Relaxed surfaces of Pt3S5Rb4 (R-3)

Miller indices refer to the conventional cell with roughly a = 10.3 Å, c = 43.5 Å. A slab's termination, or an adsorbate's site, needn't be the most stable one. Unless it was free, the lattice is the bulk crystal's, which may come from another functional.

A (0001) slab (12 Pt, 16 Rb and 20 S atoms), relaxed in r2SCAN:
48
Lattice="10.3376 0 0 -5.1688 8.9526 0 0 0 27.8342" pbc="T T F"
Rb -1.935 3.359 7.966
Rb 3.227 5.598 7.966
Rb -1.292 8.948 7.966
S 1.585 2.751 8.608
S -3.579 6.204 8.608
S 1.994 8.95 8.608
S 5.169 2.984 8.77
S 0 5.968 8.793
Rb 0 0 9.603
Pt 6.356 1.533 10.2
Pt 3.318 2.681 10.2
Pt 0.672 4.221 10.214
Pt 5.831 4.738 10.2
Pt -1.85 6.26 10.214
Pt 1.177 7.425 10.214
S 5.169 2.984 11.658
S 0 5.968 11.69
S 7.294 0.012 11.782
S 1.532 2.63 11.782
S 6.68 6.31 11.782
Rb -1.919 3.435 12.404
Rb 3.153 5.573 12.404
Rb -1.234 8.897 12.404
Rb 0 0 13.015
Rb 5.169 2.984 14.819
Rb 1.234 3.04 15.43
Rb -3.153 6.364 15.43
Rb 1.919 8.501 15.43
S 3.636 0.354 16.052
S 8.213 2.972 16.052
S 3.657 5.626 16.052
S 0 5.968 16.144
S 0 0 16.176
Pt 1.85 0.303 17.635
Pt 9.15 1.451 17.635
Pt -1.177 4.512 17.62
Pt 1.85 5.677 17.62
Pt 4.506 7.199 17.635
Pt -0.672 7.716 17.62
Rb 5.169 2.984 18.231
S 0 5.968 19.041
S 0 0 19.064
S 3.583 0.233 19.227
S 8.344 2.987 19.227
S 3.579 5.733 19.227
Rb 1.292 2.989 19.868
Rb -3.227 6.339 19.868
Rb 1.935 8.577 19.868

A (0001) slab (12 Pt, 16 Rb and 20 S atoms), relaxed in r2SCAN:
48
Lattice="10.3376 0 0 -5.1688 8.9526 0 0 0 28.7006" pbc="T T F"
Rb 0 0 7.821
Rb 6.31 0.001 8.601
Rb 2.015 3.487 8.601
Rb 7.181 5.464 8.601
S 2.98 0.005 9.178
S 8.843 2.578 9.178
S 0 5.968 9.245
S 3.683 6.37 9.178
S 5.169 2.984 9.255
Pt 3.977 1.533 10.732
Pt 7.021 2.678 10.732
Pt -0.66 4.211 10.725
Pt 4.508 4.741 10.732
Pt 1.852 6.276 10.725
Pt -1.192 7.418 10.725
Rb 0 0 11.332
S 5.169 2.984 12.147
S 0 5.968 12.136
S -1.588 2.758 12.33
S 3.575 6.198 12.33
S -1.986 8.949 12.33
Rb 6.509 0.008 13
Rb 1.921 3.312 13
Rb 7.076 5.633 13
Rb -1.34 2.976 15.701
Rb 3.261 6.303 15.701
Rb -1.921 8.625 15.701
S 6.757 0.226 16.371
S 1.986 2.988 16.371
S 6.763 5.739 16.371
S 0 0 16.553
S 0 5.968 16.565
Rb 5.169 2.984 17.369
Pt 8.485 0.306 17.969
Pt 1.191 1.451 17.969
Pt 1.192 4.518 17.976
Pt -1.852 5.661 17.976
Pt 5.83 7.195 17.969
Pt 0.66 7.726 17.976
S 0 0 19.445
S 6.663 0.406 19.523
S 2.189 2.979 19.523
S 6.654 5.567 19.523
S 0 5.968 19.456
Rb -1.141 2.983 20.099
Rb 3.156 6.473 20.099
Rb -2.015 8.45 20.099
Rb 5.169 2.984 20.88
